Relaxed point defects in CdGa2SnAs4 (I-42m)

Each is one defect in a periodic cell, named by the atoms that it adds and removes. Nearby atoms may have rearranged, and its site needn't be the most stable one. Unless it was free, the lattice is the bulk crystal's, which may come from another functional.

S in place of one As atom (As23Cd6Ga12SSn6, charge +1), relaxed in HSE06:
48
Lattice="2.9262 -8.7786 -5.8661 2.9262 8.7786 -5.8661 8.7786 -2.9262 5.8661" pbc="T T T"
Ga 5.857 -2.94 -8.8
Ga 8.804 -0.039 -8.786
Ga 5.824 2.944 -8.789
As 4.406 1.437 -7.469
As 4.368 -4.409 -7.441
As 7.289 -1.44 -7.449
Sn 5.882 -5.819 -5.896
Cd 8.759 -2.939 -5.879
Sn 5.847 0.009 -5.859
Sn 11.676 -0.011 -5.877
Cd 8.769 2.918 -5.855
Sn 5.846 5.831 -5.872
Cd 2.944 -8.76 -5.843
S 4.457 -7.247 -4.281
As 7.293 -4.406 -4.266
As 13.182 -4.387 -4.274
As 4.381 -1.458 -4.301
As 10.223 -1.47 -4.298
As 7.303 1.455 -4.276
As 4.386 4.38 -4.29
Ga 11.692 -2.932 -2.953
Ga 8.799 -5.859 -2.94
Ga 5.842 -2.904 -2.939
Ga 2.918 -0.003 -2.947
Ga 8.781 0.002 -2.933
Ga 5.853 2.932 -2.929
As 10.248 -10.219 -1.564
As 7.31 -7.312 -1.593
As 4.394 -4.392 -1.591
As 10.226 -4.375 -1.579
As 1.48 -1.462 -1.56
As 7.323 -1.473 -1.582
As 4.375 1.451 -1.57
As 10.24 1.476 -1.581
As 7.324 4.384 -1.574
Cd 11.692 -5.843 -0.009
Sn 8.772 -2.925 -0.006
Cd 5.878 0.007 -0.002
Cd 11.713 -0.002 -0.026
Sn 8.802 2.944 -0.013
As 10.229 -7.325 1.553
As 7.316 -4.385 1.57
As 4.392 -1.472 1.55
As 10.246 -1.471 1.56
As 7.339 1.483 1.564
Ga 8.779 -5.841 2.937
Ga 5.864 -2.926 2.944
Ga 8.781 -0.01 2.902

S in place of one As atom (As23Cd6Ga12SSn6, atomic moments summing to 0.6 μB), relaxed in HSE06:
48
Lattice="2.9262 -8.7786 -5.8661 2.9262 8.7786 -5.8661 8.7786 -2.9262 5.8661" pbc="T T T"
Ga 5.853 -2.903 -8.874
Ga 8.754 -0.077 -8.688
Ga 5.805 2.863 -8.688
As 4.416 -4.349 -7.539
As 7.289 -1.532 -7.397
As 4.346 1.399 -7.391
Sn 5.742 -5.959 -5.963
Sn 5.858 -0.032 -5.853
Sn 11.705 -0.01 -5.852
Cd 2.992 -8.713 -5.843
Cd 8.762 -3.025 -5.844
As 7.234 -4.497 -4.337
As 13.175 -4.345 -4.339
As 4.391 -1.498 -4.307
As 10.232 -1.488 -4.305
As 7.354 1.436 -4.329
As 4.42 4.405 -4.322
S 4.339 -7.4 -4.002
Ga 8.766 -5.863 -2.989
Ga 5.877 -2.961 -2.979
Ga 11.688 -2.952 -2.955
Ga 2.989 0.022 -2.959
Ga 5.914 2.938 -2.998
Ga 8.794 -0.012 -2.946
As 4.446 1.509 -1.657
As 10.291 -10.179 -1.564
As 7.342 -7.34 -1.588
As 4.397 -4.394 -1.584
As 10.216 -4.41 -1.595
As 7.324 -1.489 -1.597
As 1.525 -1.422 -1.563
As 10.261 1.48 -1.599
As 7.355 4.403 -1.615
Cd 5.844 0.018 -0.054
Cd 5.886 -5.854 -0.018
Cd 11.722 -5.885 -0.047
Sn 2.954 -2.921 -0.011
Sn 8.79 -2.929 -0.022
Cd 11.686 0.009 0.017
Sn 8.801 2.947 -0.042
As 7.323 1.482 1.514
As 10.285 -7.359 1.585
As 7.343 -4.383 1.57
As 10.232 -1.479 1.573
As 4.386 -1.432 1.572
Ga 8.831 -5.832 2.936
Ga 5.902 -2.887 2.934
Ga 8.793 0.051 2.884

S in place of one As atom (As23Cd6Ga12SSn6, charge -1), relaxed in HSE06:
48
Lattice="2.9262 -8.7786 -5.8661 2.9262 8.7786 -5.8661 8.7786 -2.9262 5.8661" pbc="T T T"
Ga 5.861 -2.816 -8.921
Ga 8.781 -0.096 -8.553
Ga 5.792 2.852 -8.553
As 4.463 -4.301 -7.627
As 7.31 -1.591 -7.33
As 4.281 1.385 -7.325
Sn 5.453 -6.202 -6.118
Sn 5.854 -0.05 -5.856
Cd 3.197 -8.515 -5.837
Cd 8.691 -3.164 -5.765
Sn 11.734 -0.034 -5.794
As 7.066 -4.692 -4.435
As 13.251 -4.231 -4.425
As 4.372 -1.543 -4.344
As 10.205 -1.534 -4.307
As 7.372 1.425 -4.344
As 4.437 4.451 -4.328
S 4.269 -7.495 -3.672
Ga 5.868 -3.044 -3.052
Ga 8.707 -5.884 -3.047
Ga 11.7 -2.974 -2.965
Ga 3.039 0.03 -2.992
Ga 5.951 2.967 -3.031
Ga 8.795 -0.026 -2.948
As 7.298 -1.534 -1.651
As 4.455 1.579 -1.716
As 10.331 -10.135 -1.553
As 10.188 -4.44 -1.64
As 1.561 -1.391 -1.569
As 10.263 1.499 -1.606
As 7.367 4.438 -1.626
As 7.394 -7.354 -1.525
As 4.401 -4.364 -1.532
Cd 11.709 -5.942 -0.104
Sn 8.799 -2.922 -0.054
Cd 5.825 0.038 -0.142
Cd 5.913 -5.845 -0.001
Sn 2.988 -2.856 0.016
Sn 8.834 3.002 -0.049
Cd 11.657 0.049 0.063
As 7.308 1.505 1.446
As 10.325 -7.375 1.633
As 7.361 -4.358 1.58
As 10.214 -1.475 1.582
As 4.421 -1.361 1.603
Ga 8.859 -5.814 2.941
Ga 5.931 -2.837 2.945
Ga 8.779 0.123 2.857

Si in place of one Cd atom (As24Cd5Ga12SiSn6, charge +2), relaxed in r2SCAN+rVV10:
48
Lattice="2.9262 -8.7786 -5.8661 2.9262 8.7786 -5.8661 8.7786 -2.9262 5.8661" pbc="T T T"
Si 5.868 -0.006 -11.717
Ga 5.938 -2.886 -8.814
Ga 8.782 -0.077 -8.811
Ga 5.785 2.905 -8.815
As 4.406 -4.328 -7.472
As 7.317 -1.457 -7.391
As 4.388 1.449 -7.427
Sn 5.855 -5.847 -5.944
Cd 2.944 2.933 -5.854
Cd 8.776 2.891 -5.902
Cd 8.731 -3.001 -5.832
Sn 5.819 -0.01 -5.824
Sn 11.68 -0.018 -5.803
Sn 5.885 5.832 -5.799
As 4.314 -7.405 -4.411
As 13.269 -4.3 -4.4
As 10.195 -1.493 -4.286
As 7.322 1.449 -4.29
As 4.41 4.371 -4.263
As 7.252 -4.461 -4.246
As 4.346 -1.479 -4.233
Ga 11.719 -2.869 -2.957
Ga 8.801 -5.865 -2.93
Ga 5.844 -2.928 -2.913
Ga 2.931 0.047 -2.892
Ga 8.754 -0.019 -2.929
Ga 5.888 2.908 -2.935
Ga 11.643 2.944 -2.904
Ga 8.829 5.771 -2.892
As 7.342 -7.365 -1.614
As 4.355 -4.402 -1.605
As 10.283 -4.394 -1.618
As 7.316 -1.481 -1.564
As 10.247 1.424 -1.581
As 4.435 1.457 -1.559
As 7.314 4.369 -1.55
As 10.36 -10.322 -1.44
As 1.392 -1.379 -1.431
Cd 11.697 -5.85 0.007
Sn 8.818 -2.933 -0.03
Cd 5.911 0.015 0.031
Sn 8.812 2.902 -0.036
As 7.33 -4.402 1.541
As 10.218 -7.282 1.606
As 4.469 -1.484 1.622
As 10.265 -1.482 1.579
As 7.381 1.468 1.626
Ga 8.872 -0.014 2.946

Si in place of one Cd atom (As24Cd5Ga12SiSn6), relaxed in r2SCAN+rVV10:
48
Lattice="2.9262 -8.7786 -5.8661 2.9262 8.7786 -5.8661 8.7786 -2.9262 5.8661" pbc="T T T"
Ga 5.863 -2.913 -8.804
Ga 8.736 -0.014 -8.829
Ga 5.78 2.975 -8.82
As 4.355 -4.393 -7.488
As 7.307 -1.462 -7.402
As 4.384 1.481 -7.44
Sn 5.818 -5.852 -5.938
Sn 5.826 0.004 -5.851
Cd 8.772 -2.969 -5.848
Sn 5.861 5.864 -5.834
Si 3.753 7.98 -5.093
As 4.3 -7.336 -4.366
As 13.221 -4.341 -4.364
As 7.248 -4.415 -4.292
As 4.331 -1.446 -4.268
As 10.232 -1.432 -4.323
As 7.31 1.47 -4.299
As 4.393 4.382 -4.279
Ga 11.711 -2.851 -2.979
Ga 8.762 0.002 -2.953
Ga 11.62 2.977 -2.953
Ga 8.768 -5.837 -2.95
Ga 5.816 -2.919 -2.943
Ga 2.879 0.071 -2.936
Ga 5.864 2.93 -2.943
As 7.346 -7.352 -1.616
As 4.38 -4.407 -1.598
As 10.271 -4.365 -1.633
As 7.308 -1.472 -1.597
As 4.405 1.465 -1.582
As 10.229 1.459 -1.595
As 7.325 4.407 -1.604
As 1.396 -1.414 -1.519
As 10.431 -10.408 -1.376
Sn 8.833 -8.819 -0.059
Cd 5.878 -5.886 -0.048
Cd 11.699 -5.853 -0.023
Sn 8.792 -2.931 -0.036
Cd 5.875 0.002 0.01
Cd 11.697 0.015 0.005
Sn 8.77 2.928 -0.045
As 7.271 -4.349 1.546
As 10.186 -7.26 1.576
As 4.421 -1.449 1.616
As 10.194 -1.431 1.564
As 7.329 1.486 1.592
Ga 5.937 -2.845 3.012
Ga 8.696 -0.064 2.987

Si in place of one Cd atom (As24Cd5Ga12SiSn6, charge +2), relaxed in HSE06:
48
Lattice="2.9262 -8.7786 -5.8661 2.9262 8.7786 -5.8661 8.7786 -2.9262 5.8661" pbc="T T T"
Ga 5.944 -2.886 -8.816
Ga 8.778 -0.083 -8.808
Ga 5.786 2.907 -8.809
As 4.415 -4.333 -7.475
As 7.308 -1.45 -7.383
As 4.397 1.439 -7.424
Sn 5.842 -5.852 -5.942
Cd 2.944 2.93 -5.86
Cd 8.731 -3 -5.837
Sn 5.82 -0.01 -5.821
Sn 11.686 -0.011 -5.793
Sn 5.881 5.843 -5.785
As 4.309 -7.408 -4.412
As 13.28 -4.296 -4.411
As 7.253 -4.47 -4.252
As 10.197 -1.494 -4.291
As 7.324 1.446 -4.295
As 4.409 4.366 -4.267
As 4.342 -1.473 -4.238
Ga 11.723 -2.871 -2.96
Ga 8.805 -5.867 -2.927
Ga 5.839 -2.931 -2.923
Ga 8.757 -0.019 -2.931
Ga 2.931 0.053 -2.888
Ga 5.889 2.903 -2.935
Ga 11.639 2.943 -2.908
Ga 8.83 5.77 -2.891
As 7.347 -7.376 -1.613
As 4.342 -4.386 -1.595
As 10.274 -4.38 -1.614
As 7.322 -1.495 -1.57
As 10.238 1.435 -1.575
As 4.427 1.466 -1.551
As 7.32 4.361 -1.549
As 10.345 -10.318 -1.424
As 1.395 -1.391 -1.427
Cd 5.85 -5.886 -0.04
Cd 11.698 -5.849 0
Sn 8.814 -2.93 -0.023
Si 0.023 -0.004 0.004
Cd 5.915 0.011 0.025
Sn 8.812 2.911 -0.035
As 7.327 -4.401 1.536
As 10.224 -7.279 1.606
As 4.473 -1.482 1.621
As 10.265 -1.482 1.576
As 7.389 1.467 1.625
Ga 8.873 -0.019 2.954

Si in place of one Cd atom (As24Cd5Ga12SiSn6, charge +1, atomic moments summing to 0.5 μB), relaxed in HSE06:
48
Lattice="2.9262 -8.7786 -5.8661 2.9262 8.7786 -5.8661 8.7786 -2.9262 5.8661" pbc="T T T"
Ga 5.931 -2.899 -8.806
Ga 8.759 -0.088 -8.834
Ga 5.784 2.882 -8.833
As 4.409 -4.348 -7.465
As 7.316 -1.455 -7.391
As 4.395 1.442 -7.417
Sn 5.821 -5.875 -5.934
Cd 2.944 2.937 -5.852
Cd 8.742 -2.995 -5.838
Sn 5.832 -0.013 -5.827
Sn 11.664 0.007 -5.824
Sn 5.913 5.826 -5.814
As 4.281 -7.439 -4.415
As 13.285 -4.289 -4.374
As 7.254 -4.467 -4.274
As 10.212 -1.484 -4.285
As 7.328 1.449 -4.286
As 4.423 4.383 -4.268
As 4.358 -1.477 -4.241
Ga 8.786 -5.868 -2.935
Ga 5.842 -2.948 -2.929
Ga 11.717 -2.883 -2.946
Ga 2.933 0.034 -2.891
Ga 8.763 -0.019 -2.924
Ga 5.888 2.911 -2.932
Ga 11.666 2.952 -2.899
Ga 8.842 5.799 -2.886
As 7.309 -7.355 -1.627
As 4.368 -4.428 -1.614
As 10.263 -4.392 -1.604
As 7.318 -1.493 -1.566
As 4.424 1.467 -1.555
As 10.245 1.452 -1.569
As 7.334 4.379 -1.557
As 10.35 -10.278 -1.419
As 1.429 -1.389 -1.415
Cd 5.855 -5.883 -0.028
Cd 11.696 -5.86 0.007
Sn 8.81 -2.933 -0.015
Cd 5.908 0.016 0.028
Sn 8.822 2.937 -0.024
Si 11.693 5.82 -0.019
As 10.217 -7.29 1.608
As 7.334 -4.394 1.56
As 4.474 -1.479 1.624
As 10.263 -1.478 1.586
As 7.385 1.486 1.616
Ga 8.847 -0.012 2.949

Si in place of one Cd atom (As24Cd5Ga12SiSn6), loosely relaxed in HSE06:
48
Lattice="2.9262 -8.7786 -5.8661 2.9262 8.7786 -5.8661 8.7786 -2.9262 5.8661" pbc="T T T"
Ga 5.864 -2.911 -8.798
Ga 8.746 -0.012 -8.827
Ga 5.781 2.968 -8.822
As 4.357 -4.41 -7.494
As 7.307 -1.452 -7.406
As 4.392 1.466 -7.438
Sn 5.81 -5.851 -5.927
Cd 8.774 -2.968 -5.856
Sn 5.831 -0.001 -5.851
Sn 5.854 5.87 -5.839
Si 3.751 7.976 -5.091
As 4.301 -7.344 -4.367
As 13.224 -4.341 -4.367
As 7.252 -4.418 -4.294
As 4.329 -1.443 -4.274
As 10.241 -1.431 -4.338
As 7.314 1.462 -4.298
As 4.391 4.392 -4.282
Ga 11.709 -2.853 -2.981
Ga 8.771 -0.005 -2.953
Ga 11.623 2.973 -2.96
Ga 8.771 -5.843 -2.95
Ga 5.815 -2.92 -2.946
Ga 2.879 0.069 -2.928
Ga 5.864 2.93 -2.948
As 7.345 -7.348 -1.604
As 4.365 -4.396 -1.596
As 10.258 -4.357 -1.627
As 7.318 -1.485 -1.594
As 4.392 1.479 -1.576
As 10.222 1.472 -1.59
As 7.335 4.41 -1.616
As 1.39 -1.419 -1.511
As 10.449 -10.431 -1.346
Sn 8.844 -8.823 -0.076
Sn 8.77 2.947 -0.05
Cd 5.869 -5.875 -0.044
Cd 11.698 -5.857 -0.029
Sn 8.792 -2.928 -0.021
Cd 5.873 0.001 0.006
Cd 11.698 0.014 0.001
As 10.187 -7.272 1.565
As 7.267 -4.341 1.554
As 4.41 -1.456 1.603
As 10.194 -1.426 1.575
As 7.34 1.493 1.578
Ga 5.941 -2.823 3.016
Ga 8.675 -0.069 2.996

Ru in place of one Ga atom (As24Cd6Ga11RuSn6, charge -1), relaxed in r2SCAN+rVV10:
48
Lattice="2.9262 -8.7786 -5.8661 2.9262 8.7786 -5.8661 8.7786 -2.9262 5.8661" pbc="T T T"
Cd 5.838 0.028 -11.69
Ga 5.857 -2.966 -8.837
Ga 8.701 0.029 -8.782
Ru 5.858 2.935 -8.511
As 4.301 1.38 -7.608
As 7.277 -1.491 -7.456
As 4.422 -4.418 -7.443
Cd 8.765 -2.958 -5.902
Sn 5.778 -0.001 -5.934
Sn 5.796 -5.907 -5.795
Cd 2.947 -2.995 -5.827
Sn 11.75 0.026 -5.79
As 7.298 1.449 -4.352
As 4.417 4.39 -4.362
As 7.309 -4.4 -4.287
As 13.14 -4.431 -4.298
As 4.404 -1.455 -4.281
As 10.235 -1.508 -4.315
As 4.188 -7.214 -4.128
Ga 8.823 0.024 -3.003
Ga 5.855 2.921 -2.988
Ga 8.714 -5.896 -2.921
Ga 11.595 -3.068 -2.926
Ga 5.973 -2.812 -2.941
Ga 2.964 0.026 -2.923
As 4.477 -4.28 -1.713
As 10.232 -10.23 -1.568
As 1.487 -1.409 -1.551
As 7.402 -1.377 -1.568
As 4.4 1.502 -1.569
As 10.256 1.496 -1.629
As 7.318 4.38 -1.622
As 7.303 -7.37 -1.546
As 10.176 -4.498 -1.524
Cd 5.818 -5.819 -0.058
Cd 11.728 -0.011 -0.081
Sn 2.996 -2.902 -0.048
Sn 8.789 -2.921 -0.003
Cd 5.854 0.015 -0.003
Sn 8.768 2.907 -0.038
As 7.319 -4.393 1.567
As 10.273 -1.457 1.564
As 4.36 -1.417 1.589
As 7.316 1.47 1.59
As 10.417 -7.428 1.734
Ga 8.858 -5.841 2.929
Ga 5.856 -2.9 2.924
Ga 8.789 -0.001 2.932

Ru in place of one Ga atom (As24Cd6Ga11RuSn6, charge +1), relaxed in r2SCAN+rVV10:
48
Lattice="2.9262 -8.7786 -5.8661 2.9262 8.7786 -5.8661 8.7786 -2.9262 5.8661" pbc="T T T"
Cd 5.843 0.007 -11.709
Ga 5.863 -2.933 -8.784
Ru 5.861 2.922 -8.779
Ga 8.777 -0.015 -8.75
As 4.447 1.522 -7.5
As 4.408 -4.408 -7.436
As 7.305 -1.464 -7.421
Sn 5.874 -5.861 -5.873
Cd 2.958 -2.956 -5.851
Cd 8.78 -2.951 -5.87
Sn 11.72 -0.013 -5.858
Cd 8.786 2.871 -5.85
Sn 5.839 -0.01 -5.849
Sn 5.852 5.849 -5.836
As 7.335 -4.418 -4.271
As 13.181 -4.401 -4.268
As 4.389 -1.48 -4.258
As 10.243 -1.476 -4.287
As 7.306 1.437 -4.273
As 4.393 4.384 -4.274
As 4.352 -7.247 -4.203
Ga 8.819 -5.866 -2.94
Ga 5.871 -2.959 -2.943
Ga 11.702 -2.938 -2.947
Ga 2.94 -0.006 -2.921
Ga 8.762 -0.037 -2.935
Ga 5.863 2.923 -2.931
Ga 11.702 2.936 -2.88
Ga 8.785 5.853 -2.92
As 10.261 -10.242 -1.584
As 7.352 -7.316 -1.588
As 4.338 -4.449 -1.61
As 7.302 -1.49 -1.558
As 10.217 1.448 -1.586
As 4.401 1.454 -1.576
As 7.326 4.384 -1.582
As 10.267 -4.406 -1.548
As 1.482 -1.457 -1.548
Sn 8.784 -2.94 0.001
Cd 5.866 0.01 0.009
Cd 11.695 0.032 0.007
Sn 8.788 2.931 0.001
As 7.315 -4.404 1.573
As 4.391 -1.45 1.583
As 10.268 -1.492 1.569
As 7.348 1.455 1.582
As 10.297 -7.374 1.682
Ga 8.814 -0.009 2.92

Ru in place of one Ga atom (As24Cd6Ga11RuSn6, charge +3), relaxed in r2SCAN+rVV10:
48
Lattice="2.9262 -8.7786 -5.8661 2.9262 8.7786 -5.8661 8.7786 -2.9262 5.8661" pbc="T T T"
Ga 5.839 -2.928 -8.779
Ga 8.805 -0.022 -8.768
As 4.505 1.49 -7.59
As 4.406 -4.413 -7.444
As 7.299 -1.448 -7.442
Cd 2.952 -2.926 -5.89
Cd 8.816 -2.947 -5.884
Cd 14.6 -2.933 -5.861
Cd 8.76 2.9 -5.873
Sn 5.861 -5.831 -5.843
Sn 5.863 -0.023 -5.791
Sn 5.813 5.861 -5.8
As 7.345 -4.382 -4.286
As 13.173 -4.398 -4.27
As 4.359 -1.48 -4.265
As 10.214 -1.436 -4.295
As 7.287 1.485 -4.259
As 4.358 4.365 -4.271
As 4.346 -7.276 -4.209
Ga 11.659 -2.935 -2.993
Ru 2.938 -5.849 -2.947
Ga 8.825 -5.842 -2.947
Ga 5.892 -2.935 -2.948
Ga 2.918 0.005 -2.91
Ga 8.732 -0.006 -2.937
Ga 5.821 2.937 -2.905
Ga 11.697 2.933 -2.925
As 4.271 -4.387 -1.683
As 10.256 -10.229 -1.608
As 7.343 -7.291 -1.615
As 10.252 -4.374 -1.567
As 1.465 -1.476 -1.584
As 7.287 -1.464 -1.563
As 10.23 1.439 -1.607
As 4.367 1.455 -1.563
As 7.341 4.367 -1.595
Sn 8.778 -8.78 -0.007
Sn 8.772 -2.919 -0.003
Cd 5.848 0.023 0.013
Cd 11.716 0.003 -0.026
Sn 8.796 2.909 0.015
As 7.309 -4.396 1.549
As 10.275 -1.479 1.546
As 10.301 -7.359 1.642
As 4.402 -1.461 1.575
As 7.332 1.452 1.574
Ga 5.865 -2.94 2.932
Ga 8.815 0 2.914

Ru in place of one Ga atom (As24Cd6Ga11RuSn6, charge -3, atomic moments summing to 1.5 μB), relaxed in r2SCAN+rVV10:
48
Lattice="2.9262 -8.7786 -5.8661 2.9262 8.7786 -5.8661 8.7786 -2.9262 5.8661" pbc="T T T"
Ga 5.863 -2.959 -8.827
Ru 5.846 2.942 -8.568
As 7.286 -1.467 -7.46
As 4.324 1.438 -7.525
As 4.425 -4.42 -7.432
Cd 8.756 -2.934 -5.876
Sn 5.757 -0.012 -5.915
Sn 5.777 -5.991 -5.816
As 7.336 1.421 -4.355
As 7.263 -4.408 -4.319
As 13.154 -4.412 -4.295
As 4.402 -1.513 -4.271
As 10.278 -1.484 -4.321
As 4.441 4.405 -4.347
As 4.144 -7.241 -4.16
Ga 5.738 -8.733 -3.017
Ga 8.842 0.009 -2.986
Ga 5.894 2.912 -3.015
Ga 8.685 -5.879 -2.94
Ga 11.65 -3.003 -2.891
Ga 5.905 -2.902 -2.888
Ga 2.977 -0.014 -2.928
As 7.247 -7.363 -1.613
As 10.171 -4.469 -1.563
As 4.458 -4.374 -1.621
As 1.506 -1.453 -1.56
As 7.388 -1.406 -1.584
As 4.431 1.501 -1.621
As 10.279 1.507 -1.626
As 7.319 4.386 -1.604
As 10.216 -10.2 -1.535
Cd 11.671 -5.916 0.025
Cd 5.881 -5.823 -0.02
Sn 3.046 -2.908 -0.04
Sn 8.786 -2.919 0.002
Cd 0.018 0.005 -0.004
Cd 5.851 0.008 -0.018
Cd 11.718 -0.007 -0.037
Sn 8.787 2.909 -0.029
Sn 8.797 -8.651 0.05
As 7.315 -4.353 1.605
As 10.259 -1.464 1.597
As 4.38 -1.411 1.614
As 7.312 1.472 1.584
As 10.382 -7.401 1.721
Ga 8.875 -5.835 2.866
Ga 5.855 -2.869 2.948
Ga 8.778 -0.001 2.955

Ru in place of one Ga atom (As24Cd6Ga11RuSn6, charge -2, atomic moments summing to 2.2 μB), relaxed in r2SCAN+rVV10:
48
Lattice="2.9262 -8.7786 -5.8661 2.9262 8.7786 -5.8661 8.7786 -2.9262 5.8661" pbc="T T T"
Ga 5.864 -2.931 -8.8
Ru 5.843 2.926 -8.796
As 4.4 1.508 -7.499
As 4.408 -4.403 -7.433
As 7.294 -1.442 -7.442
Sn 5.835 -5.931 -5.864
Cd 8.759 -2.922 -5.873
Sn 5.764 -0.004 -5.883
Cd 2.933 2.916 -5.881
As 7.288 -4.403 -4.308
As 13.158 -4.395 -4.279
As 4.403 -1.511 -4.252
As 10.261 -1.462 -4.314
As 7.317 1.425 -4.322
As 4.412 4.405 -4.31
As 4.313 -7.288 -4.249
Ga 5.807 -8.762 -2.982
Ga 8.801 -0.003 -2.957
Ga 5.881 2.921 -2.985
Ga 8.739 -5.856 -2.943
Ga 5.849 -2.974 -2.871
Ga 11.696 -2.921 -2.899
Ga 2.948 -0.028 -2.927
As 7.283 -7.327 -1.609
As 4.368 -4.467 -1.606
As 10.22 -4.41 -1.579
As 1.492 -1.484 -1.562
As 7.343 -1.46 -1.583
As 4.42 1.472 -1.614
As 10.249 1.485 -1.593
As 7.316 4.39 -1.588
As 10.236 -10.217 -1.543
Sn 8.786 -8.692 0.014
Cd 11.683 -5.873 0.016
Cd 5.868 -5.841 0.005
Sn 3.013 -2.939 -0.016
Sn 8.785 -2.924 0.001
Cd 0.023 -0.012 -0.002
Cd 5.861 0 -0.012
Sn 8.783 2.927 -0.007
As 10.277 -7.329 1.649
As 7.303 -4.353 1.595
As 10.252 -1.473 1.596
As 4.392 -1.44 1.602
As 7.321 1.467 1.584
Ga 8.803 -5.829 2.898
Ga 8.785 -0.004 2.948
Ga 5.853 -2.885 2.955

Ru in place of one Ga atom (As24Cd6Ga11RuSn6, atomic moments summing to 0.7 μB), relaxed in r2SCAN+rVV10:
48
Lattice="2.9262 -8.7786 -5.8661 2.9262 8.7786 -5.8661 8.7786 -2.9262 5.8661" pbc="T T T"
Cd 5.841 0.013 -11.706
Ga 5.858 -2.958 -8.827
Ga 8.741 0.002 -8.771
Ru 5.858 2.918 -8.674
As 4.366 1.426 -7.558
As 7.287 -1.484 -7.452
As 4.41 -4.411 -7.447
Cd 8.776 -2.957 -5.901
Sn 5.807 -0.015 -5.9
Sn 5.84 -5.874 -5.845
Cd 2.952 -2.964 -5.848
Sn 11.733 0.002 -5.834
As 7.328 -4.405 -4.287
As 13.158 -4.417 -4.29
As 4.398 -1.469 -4.273
As 10.236 -1.495 -4.313
As 7.303 1.437 -4.329
As 4.406 4.381 -4.333
As 4.289 -7.236 -4.191
Ga 8.797 -0.002 -2.98
Ga 5.862 2.917 -2.976
Ga 8.768 -5.883 -2.938
Ga 11.639 -3.007 -2.946
Ga 5.921 -2.888 -2.945
Ga 2.948 0.013 -2.931
As 4.409 -4.359 -1.67
As 10.245 -10.24 -1.583
As 7.33 -7.347 -1.574
As 1.483 -1.434 -1.559
As 7.354 -1.431 -1.576
As 4.399 1.48 -1.582
As 10.24 1.473 -1.614
As 7.323 4.376 -1.614
As 10.215 -4.451 -1.544
Cd 11.713 0.003 -0.053
Cd 5.839 -5.861 -0.032
Sn 2.962 -2.917 -0.02
Sn 8.785 -2.927 -0.007
Cd 5.86 0.012 -0.007
Sn 8.779 2.917 -0.025
As 7.318 -4.401 1.563
As 10.27 -1.47 1.559
As 4.376 -1.434 1.579
As 7.331 1.46 1.577
As 10.354 -7.396 1.683
Ga 8.82 -5.845 2.948
Ga 5.857 -2.916 2.925
Ga 8.798 -0.007 2.918

Ru in place of one Ga atom (As24Cd6Ga11RuSn6, charge +2, atomic moments summing to 0.7 μB), relaxed in r2SCAN+rVV10:
48
Lattice="2.9262 -8.7786 -5.8661 2.9262 8.7786 -5.8661 8.7786 -2.9262 5.8661" pbc="T T T"
Ga 5.854 -2.936 -8.776
Ga 8.796 -0.023 -8.751
As 4.483 1.499 -7.543
As 4.409 -4.411 -7.431
As 7.307 -1.462 -7.427
Sn 5.871 -5.848 -5.855
Cd 8.802 -2.955 -5.869
Cd 2.958 -2.946 -5.862
Sn 11.715 -0.012 -5.859
Cd 2.932 2.935 -5.87
Cd 8.775 2.884 -5.855
Cd 14.614 -2.93 -5.845
Sn 5.857 -0.023 -5.813
Sn 5.834 5.852 -5.809
As 7.343 -4.407 -4.27
As 13.18 -4.403 -4.263
As 4.377 -1.484 -4.254
As 10.232 -1.46 -4.283
As 7.301 1.457 -4.259
As 4.378 4.369 -4.267
As 4.354 -7.267 -4.199
Ga 11.682 -2.944 -2.963
Ru 2.941 -5.855 -2.925
Ga 8.829 -5.86 -2.938
Ga 5.888 -2.948 -2.941
Ga 2.931 -0.003 -2.912
Ga 8.753 -0.025 -2.928
Ga 5.843 2.924 -2.913
Ga 11.698 2.937 -2.895
Ga 8.79 5.844 -2.922
As 10.263 -10.238 -1.59
As 7.351 -7.305 -1.595
As 4.307 -4.419 -1.644
As 1.478 -1.469 -1.56
As 7.299 -1.479 -1.553
As 4.387 1.447 -1.562
As 10.23 1.439 -1.589
As 7.337 4.371 -1.585
As 10.263 -4.397 -1.548
Sn 8.783 -2.934 0.001
Cd 5.863 0.013 0.016
Sn 8.795 2.916 0.015
As 7.314 -4.4 1.565
As 4.401 -1.458 1.583
As 10.274 -1.49 1.562
As 7.347 1.448 1.585
As 10.299 -7.366 1.671
Ga 8.823 -0.008 2.924

Ru in place of one Ga atom (As24Cd6Ga11RuSn6, charge +2, atomic moments summing to 0.7 μB), relaxed in HSE06:
48
Lattice="2.9262 -8.7786 -5.8661 2.9262 8.7786 -5.8661 8.7786 -2.9262 5.8661" pbc="T T T"
Ga 5.854 -2.939 -8.774
Ga 8.796 -0.015 -8.753
As 4.513 1.491 -7.557
As 4.411 -4.421 -7.43
As 7.296 -1.445 -7.427
Cd 2.956 -2.953 -5.863
Cd 8.799 -2.952 -5.872
Cd 2.94 2.931 -5.878
Cd 8.77 2.887 -5.865
Sn 5.859 -5.843 -5.842
Cd 14.612 -2.926 -5.846
Sn 5.864 -0.01 -5.81
Sn 11.723 -0.009 -5.845
Sn 5.827 5.847 -5.809
As 7.345 -4.41 -4.272
As 13.182 -4.408 -4.268
As 4.38 -1.48 -4.266
As 10.231 -1.455 -4.289
As 7.308 1.461 -4.26
As 4.378 4.364 -4.267
As 4.347 -7.262 -4.197
Ga 11.688 -2.937 -2.973
Ru 2.945 -5.856 -2.933
Ga 8.829 -5.859 -2.928
Ga 5.885 -2.951 -2.948
Ga 2.937 0 -2.911
Ga 8.755 -0.024 -2.924
Ga 5.845 2.921 -2.906
Ga 11.704 2.932 -2.896
Ga 8.793 5.845 -2.921
As 4.278 -4.413 -1.657
As 10.251 -10.229 -1.581
As 7.358 -7.319 -1.581
As 1.485 -1.477 -1.558
As 7.307 -1.495 -1.554
As 10.226 1.45 -1.585
As 7.346 4.363 -1.581
As 10.265 -4.384 -1.547
As 4.372 1.464 -1.548
Sn 8.784 -2.936 0.006
Cd 5.86 0.006 0.01
Sn 8.793 2.913 0.018
As 7.313 -4.405 1.564
As 4.396 -1.464 1.581
As 10.277 -1.489 1.561
As 7.337 1.45 1.583
As 10.306 -7.379 1.676
Ga 8.816 -0.009 2.922
